Relaxed structures from a DFT study of these cases:
- an O vacancy with 2 Al in place of Zr and Hf beside it near the interface of orthorhombic Hf0.5Zr0.5O2(100) on amorphous SiO2
- an O vacancy near the interface of orthorhombic Hf0.5Zr0.5O2(100) on amorphous SiO2

They can include metastable forms and reference structures, such as a clean host or a free molecule. Learned potentials proposed many of the starting structures, and made any amorphous part.

A periodic cell (Al2Hf24O173Si37Zr24), relaxed in r2SCAN:
260
Lattice="11.3069 0 0 0.0483 11.343 0 0 0 25.8547" pbc="T T T"
O 9.672 8.004 0.003
O 6.701 1.084 0.149
O 2.865 6.017 0.145
O 11.157 10.284 0.06
O 4.936 7.663 0.243
O 9.282 1.876 0.252
O 0.334 6.798 0.304
O 7.254 8.86 0.258
O 4.873 4.14 0.381
O 2.42 10.925 0.378
Zr 9.092 4.133 0.923
Hf 1.081 4.987 0.927
Zr 2.397 1.851 0.969
Hf 3.545 9.313 1.054
Zr 11.274 8.613 1.203
Hf 5.894 2.794 1.338
Zr 4.625 5.847 1.298
Zr 6.81 10.713 1.27
Hf 10.437 0.626 1.438
Hf 8.214 7.416 1.396
O 8.776 10.757 1.741
O 4.233 1.628 1.783
O 10.895 3.709 1.811
O 6.578 6.218 1.85
O 1.847 8.469 1.877
O 7.663 3.348 2.405
O 2.002 3.438 2.433
O 5.292 10.114 2.4
O 0.91 1.111 2.465
O 8.879 5.628 2.576
O 9.884 7.949 2.557
O 6.469 1.048 2.726
O 3.174 5.612 2.657
O 4.137 7.946 2.679
O 11.014 10.254 2.708
O 0.678 6.164 2.925
O 5.263 4.069 2.986
O 7.457 8.701 2.963
O 2.988 10.765 3.038
O 9.761 1.654 3.096
Zr 4.579 0.548 3.625
Zr 0.24 2.881 3.61
Zr 7.035 5.153 3.64
Zr 2.396 7.357 3.626
Zr 9.238 9.725 3.727
Hf 7.926 1.849 4.001
Hf 3.406 4.113 4.018
Hf 10.289 6.326 4.011
Hf 5.625 8.628 3.973
Hf 1.241 10.911 3.998
O 3.462 2.028 4.449
O 10.312 4.267 4.51
O 5.808 6.571 4.474
O 1.244 8.825 4.527
O 8.068 11.144 4.51
O 0.482 1.317 5.033
O 7.276 3.59 5.048
O 9.551 8.117 5.036
O 5.038 10.375 5.038
O 2.734 5.849 5.128
O 1.648 3.599 5.229
O 8.449 5.855 5.218
O 6.138 1.346 5.291
O 3.92 8.121 5.312
O 10.699 10.407 5.304
O 4.665 4.303 5.707
O 0.178 6.559 5.712
O 6.953 8.859 5.664
O 2.457 11.122 5.73
O 9.146 2.047 5.751
Zr 2.272 1.846 6.293
Zr 9.093 4.107 6.297
Zr 4.546 6.384 6.305
Zr 0.044 8.663 6.292
Zr 6.82 10.949 6.272
Hf 10.346 0.672 6.626
Hf 5.856 2.932 6.64
Hf 8.103 7.459 6.563
Hf 1.358 5.173 6.667
Hf 3.62 9.728 6.661
O 6.392 6.308 7.137
O 8.66 10.864 7.138
O 4.125 1.785 7.165
O 10.929 4.044 7.184
O 1.855 8.67 7.25
O 0.804 1.175 7.602
O 9.863 7.966 7.595
O 7.599 3.486 7.717
O 3.119 5.722 7.716
O 5.389 10.289 7.669
O 8.732 5.715 7.835
O 6.528 1.215 7.896
O 1.986 3.444 7.932
O 4.218 8.043 7.942
O 10.987 10.262 7.918
O 0.737 6.341 8.349
O 7.502 8.61 8.303
O 9.749 1.802 8.41
O 5.219 4.008 8.414
O 3.031 10.873 8.399
Zr 4.743 0.762 8.909
Zr 6.901 5.259 8.944
Zr 9.139 9.845 8.895
Zr 0.188 2.909 8.956
Zr 2.454 7.472 8.953
Hf 10.164 6.42 9.125
Hf 1.198 10.812 9.226
Hf 7.911 1.976 9.346
Hf 5.752 8.704 9.279
Hf 3.421 4.13 9.401
O 5.664 6.674 9.73
O 10.339 4.418 9.835
O 1.199 8.788 9.943
O 8.165 11.314 9.886
O 3.512 2.059 9.957
O 0.607 1.211 10.115
O 9.56 8.178 10.114
O 5.073 10.502 10.247
O 2.725 5.908 10.291
O 7.3 3.751 10.416
O 8.411 6.032 10.403
O 6.104 1.532 10.485
O 10.683 10.339 10.543
O 1.568 3.628 10.606
O 3.853 8.3 10.697
O 11.32 6.736 11.025
Al 11.062 8.576 11.038
O 6.95 8.934 10.955
O 9.142 2.229 11.139
O 4.637 4.383 11.09
O 2.403 10.941 11.057
Al 3.799 9.934 11.38
Zr 2.164 1.648 11.5
Zr 9.038 4.328 11.493
Zr 4.511 6.458 11.601
Hf 10.006 0.458 11.788
Zr 6.63 11.164 11.758
Hf 1.149 5.378 11.855
Hf 8.247 7.647 11.851
Hf 5.966 3.07 12.21
O 6.499 6.323 12.201
O 0.322 1.681 12.533
O 10.855 4.102 12.546
O 8.397 11.033 12.488
O 10.08 8.571 12.6
O 2.79 6.226 12.745
O 4.723 10.397 12.854
O 6.136 1.316 12.985
O 8.926 5.912 12.996
O 3.167 1.099 13.141
O 7.652 3.825 13.239
O 1.939 3.485 13.252
Si 0.344 3.008 13.417
O 10.78 10.938 13.422
O 4.736 7.414 13.5
O 4.59 3.574 13.586
O 7.366 8.245 13.569
Si 6.269 7.089 13.694
O 0.743 5.951 13.842
Si 10.38 9.495 13.952
Si 3.844 11.236 14.013
Si 8.087 5.133 14.177
Si 2.233 6.296 14.33
Si 3.212 3.642 14.379
O 2.734 10.127 14.436
O 0.404 8.869 14.62
O 6.783 5.941 14.739
O 11.172 2.754 14.884
O 2.981 5.073 15.085
O 9.203 9.453 15.065
O 2.517 7.603 15.219
Si 1.856 9.069 15.28
O 4.438 0.472 15.417
O 2.887 2.523 15.501
O 9.026 4.901 15.464
O 0.465 0.337 16.02
Si 11.18 1.822 16.195
Si 4.04 1.766 16.346
O 5.204 2.9 16.506
O 9.609 7.323 16.524
O 9.625 1.637 16.582
Si 9.193 8.895 16.582
Si 9.545 5.731 16.771
O 1.654 9.546 16.826
O 10.947 5.064 17.225
Si 0.445 10.56 17.21
O 0.667 2.667 17.322
O 7.743 9.079 17.343
O 10.345 9.752 17.36
O 7.581 2.937 17.462
Si 6.083 3.392 17.774
O 3.549 1.422 17.871
Si 8.855 2.097 17.918
O 8.619 5.457 18.046
O 6.086 4.981 18.132
Si 11.212 3.788 18.2
O 0.558 0.102 18.56
O 8.383 0.779 18.701
O 9.866 3.05 18.766
Si 7.067 8.833 18.823
Si 7.323 5.701 18.939
O 5.543 2.583 19.067
O 7.253 7.28 19.165
O 5.471 9.029 19.168
Si 4.159 1.796 19.346
O 0.804 4.243 19.434
O 1.354 6.858 19.696
O 0.719 9.367 19.927
O 7.828 9.825 19.851
Si 8.552 11.25 20.046
O 4.51 0.439 20.127
Si 0.302 10.905 20.053
O 3.277 2.662 20.418
O 7.495 5.035 20.397
Si 1.236 5.413 20.423
O 3.157 8.674 20.488
O 10.071 10.993 20.455
Si 1.612 8.21 20.554
Si 4.763 8.769 20.625
O 2.695 5.122 21.02
O 1.056 0.41 21.145
O 7.871 0.776 21.228
O 5.126 4.306 21.195
O 5.291 7.422 21.359
Si 3.612 3.887 21.46
Si 4.655 0.124 21.715
Si 6.627 4.582 21.679
O 0.205 5.532 21.672
O 5.165 9.928 21.695
O 1.022 7.984 22.056
O 7.289 3.22 22.222
Si 7.206 1.626 22.393
O 3.266 0.289 22.472
O 5.674 1.121 22.48
Si 1.706 0.617 22.594
O 6.533 5.717 22.84
Si 0.447 6.66 22.817
Si 5.513 6.982 22.904
O 3.435 3.646 23.06
O 1.442 2.115 23.151
O 4.119 6.666 23.651
O 10.396 6.801 23.674
O 1.164 10.916 23.694
O 8.033 1.346 23.765
O 1.624 6.26 23.833
O 6.209 8.178 23.773
Si 2.537 2.841 24.145
Si 2.846 6.957 24.651
O 3.319 1.73 24.999
O 2.683 8.488 25.147
Si 7.902 1.9 25.255
Si 10.181 6.465 25.262
Si 5.877 8.677 25.256
Si 1.106 11.11 25.279
O 1.868 3.591 25.478
O 10.675 4.815 25.503
O 7.428 3.412 25.604
O 5.2 10.108 25.617
O 0.571 1.241 25.791
O 8.628 5.917 25.808

A periodic cell (Al2Hf24O173Si37Zr24, charge +1, net moment 1 μB), relaxed in r2SCAN:
260
Lattice="11.3069 0 0 0.0483 11.343 0 0 0 25.8547" pbc="T T T"
O 11.163 10.281 0.028
O 6.7 1.074 0.16
O 2.844 6.005 0.188
O 4.918 7.654 0.247
O 7.234 8.848 0.244
O 9.278 1.894 0.288
O 0.294 6.778 0.329
O 4.853 4.122 0.396
O 2.414 10.918 0.372
Zr 2.395 1.845 0.939
Zr 9.074 4.134 0.926
Hf 1.053 4.954 0.878
Hf 3.528 9.301 1.044
Zr 11.259 8.618 1.184
Hf 5.89 2.782 1.346
Zr 4.619 5.834 1.303
Zr 6.799 10.694 1.263
Hf 10.44 0.62 1.425
Hf 8.201 7.418 1.392
O 8.773 10.751 1.735
O 4.224 1.614 1.77
O 10.878 3.721 1.817
O 6.565 6.219 1.863
O 1.824 8.47 1.884
O 7.658 3.346 2.418
O 1.997 3.448 2.412
O 5.274 10.115 2.392
O 0.902 1.118 2.457
O 8.865 5.631 2.586
O 9.872 7.951 2.551
O 6.461 1.044 2.742
O 3.201 5.622 2.696
O 4.116 7.959 2.688
O 11.011 10.252 2.706
O 5.259 4.052 3.001
O 0.677 6.166 2.954
O 7.44 8.716 2.955
O 2.969 10.77 3.046
O 9.76 1.645 3.103
Zr 4.562 0.543 3.613
Zr 0.232 2.882 3.6
Zr 7.024 5.146 3.644
Zr 2.37 7.353 3.615
Zr 9.227 9.727 3.716
Hf 7.925 1.843 4.005
Hf 3.396 4.109 4.019
Hf 10.277 6.328 4.005
Hf 5.609 8.628 3.963
Hf 1.226 10.918 3.996
O 3.451 2.025 4.451
O 10.301 4.267 4.522
O 5.8 6.571 4.488
O 8.066 11.141 4.524
O 1.243 8.834 4.55
O 0.472 1.32 5.041
O 9.539 8.12 5.033
O 5.024 10.372 5.022
O 7.269 3.585 5.061
O 2.718 5.851 5.145
O 1.636 3.602 5.234
O 8.431 5.858 5.232
O 6.144 1.338 5.327
O 3.917 8.118 5.337
O 10.684 10.413 5.324
O 4.658 4.304 5.718
O 0.155 6.567 5.731
O 6.947 8.867 5.66
O 2.438 11.13 5.741
O 9.145 2.05 5.768
Zr 2.263 1.847 6.29
Zr 9.08 4.109 6.293
Zr 4.532 6.376 6.299
Zr 11.338 8.666 6.289
Zr 6.807 10.932 6.273
Hf 10.342 0.675 6.638
Hf 5.836 2.922 6.648
Hf 8.085 7.468 6.558
Hf 3.59 9.726 6.645
Hf 1.348 5.182 6.659
O 4.111 1.791 7.165
O 10.916 4.063 7.206
O 6.369 6.338 7.162
O 8.643 10.889 7.173
O 1.828 8.678 7.276
O 0.79 1.2 7.631
O 9.832 7.99 7.601
O 5.346 10.285 7.628
O 7.579 3.493 7.73
O 3.104 5.733 7.729
O 8.712 5.726 7.844
O 1.982 3.462 7.936
O 6.489 1.216 7.975
O 4.177 8.068 7.999
O 10.979 10.274 7.967
O 7.464 8.646 8.314
O 9.729 1.834 8.43
O 5.209 4.042 8.425
O 0.726 6.361 8.363
O 3.008 10.884 8.405
Zr 4.684 0.725 8.931
Zr 0.183 2.919 8.943
Zr 6.866 5.299 8.942
Zr 9.126 9.825 8.893
Zr 2.421 7.487 8.967
Hf 10.151 6.422 9.116
Hf 7.888 2.012 9.329
Hf 5.688 8.752 9.292
Hf 1.206 10.802 9.284
Hf 3.41 4.158 9.378
O 5.64 6.71 9.777
O 8.183 0.009 9.946
O 3.516 2.086 9.942
O 10.352 4.441 9.857
O 1.207 8.793 10.002
O 9.567 8.17 10.115
O 0.536 1.208 10.175
O 5.216 10.54 10.183
O 2.725 5.926 10.306
O 7.283 3.772 10.428
O 8.394 6.033 10.402
O 6.148 1.548 10.635
O 1.57 3.609 10.594
O 10.709 10.323 10.614
O 3.875 8.395 10.889
O 7.033 9.009 10.945
O 9.141 2.26 11.122
O 4.645 4.371 11.105
O 11.299 6.734 11.063
Al 11.048 8.56 11.072
O 2.461 10.99 11.084
Zr 2.217 1.656 11.5
Zr 9.038 4.343 11.498
Zr 4.471 6.513 11.636
Zr 6.687 11.046 11.604
Hf 10.089 0.578 11.672
Hf 1.12 5.325 11.827
Hf 8.219 7.615 11.831
Al 3.46 9.786 12.024
Hf 5.94 3.138 12.147
O 6.468 6.332 12.217
O 10.854 3.974 12.502
O 8.482 11.117 12.493
O 9.963 8.601 12.593
O 0.384 1.541 12.66
O 2.774 6.103 12.767
O 4.952 10.482 12.873
O 3.474 1.255 12.996
O 8.922 5.894 13.004
O 6.092 1.278 13.133
O 1.94 3.415 13.245
O 7.61 3.832 13.226
Si 0.346 2.949 13.454
O 4.711 7.431 13.533
O 7.342 8.262 13.536
O 2.516 9.557 13.477
O 10.312 11.037 13.547
O 4.62 3.588 13.623
Si 4.74 0.565 13.722
Si 6.25 7.108 13.71
O 0.672 5.827 13.799
Si 10.153 9.462 13.986
Si 8.066 5.129 14.191
Si 2.148 6.178 14.322
Si 3.209 3.601 14.379
O 0.25 8.961 14.541
O 6.779 5.963 14.747
Si 1.846 9.013 14.822
O 11.123 2.798 14.92
O 2.905 4.997 15.119
O 2.339 7.515 15.152
O 9.071 9.373 15.165
O 4.69 0.657 15.352
O 2.88 2.444 15.462
O 8.997 4.888 15.478
O 0.384 0.374 15.912
Si 11.075 1.816 16.206
Si 4.097 1.843 16.345
O 1.952 9.763 16.271
O 5.091 3.13 16.528
O 9.727 7.266 16.521
O 9.519 1.615 16.583
Si 9.337 8.832 16.673
Si 9.557 5.691 16.79
Si 0.699 10.517 16.981
O 10.926 4.961 17.232
O 10.645 9.636 17.234
O 7.515 3.072 17.335
O 0.569 2.555 17.397
O 7.967 9.039 17.546
O 3.654 1.392 17.838
Si 6.048 3.556 17.769
Si 8.7 2.143 17.872
O 8.628 5.516 18.079
Si 11.129 3.711 18.25
O 6.101 5.125 18.203
O 1.078 11.182 18.412
O 8.063 0.896 18.669
O 9.736 3.029 18.765
O 5.566 2.679 19.037
Si 7.376 5.75 19.039
Si 7.189 8.842 18.986
O 5.561 8.977 19.201
Si 4.239 1.8 19.319
O 7.409 7.309 19.413
O 0.709 4.158 19.491
O 1.264 6.79 19.687
Si 0.418 10.863 19.863
O 10.175 11.237 19.863
Si 8.542 0.036 19.953
O 0.566 9.278 20.018
O 7.868 9.933 19.976
O 4.656 0.453 20.083
O 3.109 8.624 20.324
O 3.304 2.625 20.376
O 7.524 4.965 20.438
Si 1.188 5.352 20.434
Si 1.569 8.148 20.528
Si 4.71 8.706 20.582
O 2.675 5.075 20.967
O 1.061 0.327 21.074
O 5.123 4.288 21.2
O 8.189 0.873 21.274
Si 3.606 3.856 21.425
O 5.188 7.363 21.359
Si 4.701 0.093 21.667
Si 6.619 4.547 21.709
O 0.201 5.471 21.716
O 5.039 9.86 21.673
O 1.121 7.894 22.074
O 7.255 3.19 22.289
O 3.307 0.396 22.38
O 5.836 0.952 22.429
Si 7.317 1.59 22.4
Si 1.72 0.598 22.515
O 6.51 5.707 22.844
Si 0.462 6.612 22.84
Si 5.467 6.952 22.903
O 3.408 3.614 23.023
O 1.407 2.087 23.089
O 4.093 6.62 23.683
O 10.402 6.808 23.675
O 1.232 10.904 23.658
O 8.093 1.326 23.803
O 6.159 8.166 23.755
O 1.599 6.193 23.895
Si 2.495 2.812 24.093
Si 2.825 6.925 24.676
O 3.28 1.709 24.963
O 2.652 8.46 25.158
Si 5.852 8.665 25.243
Si 1.118 11.105 25.242
Si 7.906 1.895 25.276
Si 10.158 6.463 25.256
O 1.839 3.575 25.432
O 10.643 4.801 25.481
O 7.413 3.403 25.617
O 5.18 10.096 25.613
O 0.566 1.23 25.769
O 8.609 5.919 25.812
O 9.653 8.007 25.848

A periodic cell (Al2Hf24O173Si37Zr24, charge +2), relaxed in r2SCAN:
260
Lattice="11.3069 0 0 0.0483 11.343 0 0 0 25.8547" pbc="T T T"
O 11.16 10.28 0.034
O 6.696 1.069 0.166
O 2.837 6.002 0.185
O 4.916 7.651 0.242
O 7.23 8.844 0.246
O 9.274 1.885 0.291
O 0.285 6.77 0.331
O 4.847 4.112 0.399
O 2.412 10.915 0.375
Zr 2.397 1.839 0.932
Zr 9.071 4.126 0.917
Hf 1.048 4.944 0.859
Hf 3.524 9.291 1.028
Zr 11.253 8.611 1.18
Hf 5.891 2.774 1.345
Zr 4.615 5.83 1.291
Zr 6.795 10.688 1.262
Hf 10.439 0.613 1.424
Hf 8.197 7.413 1.387
O 8.77 10.745 1.742
O 4.223 1.608 1.777
O 10.875 3.719 1.818
O 6.56 6.214 1.864
O 1.819 8.469 1.885
O 7.657 3.342 2.42
O 1.997 3.444 2.411
O 5.271 10.117 2.398
O 0.898 1.114 2.465
O 9.866 7.947 2.55
O 8.862 5.625 2.585
O 6.464 1.039 2.748
O 3.204 5.621 2.693
O 4.115 7.958 2.683
O 11.008 10.246 2.714
O 5.258 4.041 3.007
O 0.676 6.166 2.96
O 7.436 8.711 2.959
O 9.759 1.64 3.109
O 2.965 10.769 3.065
Zr 4.56 0.54 3.61
Zr 0.231 2.876 3.591
Zr 7.02 5.14 3.633
Zr 2.365 7.352 3.602
Zr 9.221 9.723 3.71
Hf 7.926 1.837 4.003
Hf 3.392 4.103 4.005
Hf 10.271 6.324 3.995
Hf 5.603 8.626 3.957
Hf 1.221 10.914 3.999
O 3.446 2.019 4.46
O 10.297 4.262 4.527
O 5.795 6.568 4.491
O 8.066 11.136 4.537
O 1.239 8.829 4.558
O 9.536 8.114 5.034
O 5.021 10.369 5.032
O 0.468 1.317 5.056
O 7.27 3.579 5.065
O 2.717 5.847 5.14
O 1.63 3.599 5.228
O 8.423 5.855 5.228
O 6.14 1.334 5.331
O 3.911 8.116 5.337
O 10.678 10.408 5.342
O 4.654 4.297 5.72
O 0.146 6.562 5.735
O 6.942 8.864 5.667
O 9.143 2.042 5.784
O 2.431 11.126 5.758
Zr 2.259 1.845 6.28
Zr 9.079 4.107 6.278
Zr 4.534 6.37 6.28
Zr 11.334 8.657 6.283
Zr 6.804 10.925 6.267
Hf 8.083 7.462 6.548
Hf 10.343 0.668 6.648
Hf 5.837 2.921 6.636
Hf 1.35 5.179 6.639
Hf 3.591 9.72 6.639
O 4.111 1.784 7.168
O 10.916 4.057 7.211
O 6.366 6.332 7.165
O 8.634 10.89 7.198
O 1.821 8.684 7.283
O 9.821 7.994 7.606
O 5.344 10.282 7.646
O 0.795 1.193 7.656
O 7.579 3.489 7.734
O 3.103 5.731 7.723
O 8.714 5.719 7.84
O 1.988 3.461 7.923
O 6.492 1.208 7.979
O 4.176 8.064 8.001
O 10.967 10.274 8.002
O 7.454 8.635 8.324
O 5.214 4.037 8.428
O 0.722 6.356 8.359
O 3.014 10.869 8.425
O 9.732 1.83 8.457
Zr 4.678 0.727 8.911
Zr 0.191 2.935 8.919
Zr 6.863 5.301 8.931
Zr 2.414 7.478 8.947
Zr 9.104 9.813 8.896
Hf 10.148 6.424 9.107
Hf 7.877 2.023 9.312
Hf 5.673 8.745 9.295
Hf 1.213 10.79 9.288
Hf 3.412 4.164 9.358
O 5.644 6.712 9.788
O 3.511 2.082 9.926
O 10.363 4.444 9.87
O 8.204 0.017 10.004
O 1.221 8.789 10.012
O 9.572 8.171 10.121
O 0.519 1.214 10.21
O 5.228 10.553 10.216
O 2.726 5.923 10.297
O 7.282 3.772 10.437
O 8.392 6.029 10.394
O 6.139 1.55 10.626
O 1.577 3.595 10.577
O 10.739 10.318 10.668
O 3.918 8.405 10.898
O 7.067 9.046 10.935
O 9.12 2.252 11.122
O 4.63 4.365 11.109
O 11.29 6.731 11.062
Al 11.056 8.55 11.073
O 2.478 11.007 11.099
Zr 2.267 1.671 11.506
Zr 9.036 4.351 11.501
Hf 10.211 0.678 11.575
Zr 4.453 6.505 11.647
Zr 6.694 11.063 11.553
Hf 1.101 5.301 11.793
Hf 8.196 7.6 11.812
Al 3.518 9.81 12.012
Hf 5.941 3.151 12.154
O 6.462 6.333 12.217
O 10.859 3.892 12.468
O 8.654 11.059 12.544
O 9.94 8.582 12.6
O 0.416 1.467 12.745
O 2.705 6.169 12.742
O 3.601 1.313 12.935
O 5.017 10.503 12.866
O 8.932 5.893 13
O 6.198 1.27 13.13
O 1.963 3.399 13.229
O 7.617 3.839 13.225
Si 0.371 2.932 13.473
O 7.325 8.27 13.518
O 2.64 9.594 13.497
O 9.781 11.081 13.477
O 4.648 3.641 13.64
O 4.697 7.385 13.561
Si 4.822 0.587 13.716
Si 6.246 7.101 13.718
O 0.616 5.748 13.765
Si 10.065 9.445 13.974
Si 8.083 5.13 14.199
Si 2.064 6.194 14.29
Si 3.225 3.643 14.379
O 0.276 9.345 14.368
O 6.802 5.971 14.753
Si 1.841 9.11 14.781
O 11.151 2.824 14.941
O 2.877 5.048 15.086
O 2.116 7.556 15.094
O 9.063 9.3 15.193
O 4.73 0.7 15.337
O 2.904 2.474 15.448
O 9.014 4.885 15.482
O 0.34 0.385 15.901
Si 11.069 1.838 16.225
Si 4.118 1.875 16.342
O 1.951 9.799 16.253
O 5.099 3.168 16.535
O 9.783 7.242 16.535
O 9.508 1.656 16.58
Si 9.358 8.791 16.716
Si 9.571 5.669 16.81
Si 0.696 10.538 16.977
O 10.664 9.623 17.216
O 10.932 4.932 17.251
O 0.577 2.539 17.424
O 7.517 3.094 17.355
O 7.991 8.999 17.577
O 3.663 1.405 17.822
Si 6.05 3.577 17.79
Si 8.695 2.155 17.888
O 8.629 5.527 18.088
O 6.105 5.142 18.233
Si 11.137 3.692 18.283
O 1.073 11.196 18.405
O 8.062 0.894 18.664
O 9.739 3.019 18.791
O 5.566 2.679 19.04
Si 7.197 8.827 19.017
Si 7.389 5.75 19.07
O 5.567 8.952 19.2
Si 4.238 1.801 19.315
O 0.723 4.141 19.515
O 7.434 7.304 19.466
O 1.264 6.78 19.686
O 10.173 11.227 19.848
Si 0.417 10.859 19.858
Si 8.542 0.04 19.954
O 0.572 9.273 19.993
O 7.86 9.941 19.986
O 4.642 0.446 20.07
O 3.108 8.617 20.32
O 3.304 2.627 20.371
Si 1.197 5.348 20.444
O 7.541 4.945 20.455
Si 1.567 8.143 20.521
Si 4.708 8.693 20.58
O 2.687 5.08 20.976
O 1.056 0.316 21.074
O 5.133 4.276 21.203
O 8.202 0.883 21.272
Si 3.613 3.854 21.424
O 5.181 7.351 21.36
Si 4.699 0.085 21.655
Si 6.626 4.537 21.724
O 0.203 5.468 21.72
O 5.043 9.853 21.663
O 1.11 7.897 22.066
O 7.259 3.185 22.315
O 3.307 0.384 22.377
O 5.837 0.947 22.41
Si 7.319 1.583 22.401
Si 1.722 0.588 22.513
Si 0.455 6.616 22.835
O 6.51 5.703 22.853
Si 5.465 6.946 22.903
O 3.414 3.607 23.022
O 1.41 2.076 23.088
O 4.091 6.615 23.686
O 10.394 6.809 23.673
O 1.232 10.896 23.66
O 8.085 1.303 23.808
O 6.156 8.164 23.751
O 1.59 6.198 23.895
Si 2.498 2.803 24.086
Si 2.82 6.921 24.67
O 3.283 1.704 24.964
Si 10.152 6.459 25.25
O 2.648 8.456 25.158
Si 5.852 8.662 25.238
Si 1.116 11.101 25.242
Si 7.902 1.883 25.274
O 1.839 3.568 25.425
O 10.636 4.793 25.473
O 7.41 3.394 25.617
O 5.178 10.092 25.615
O 0.566 1.226 25.774
O 8.604 5.914 25.812
O 9.647 8.003 25.847
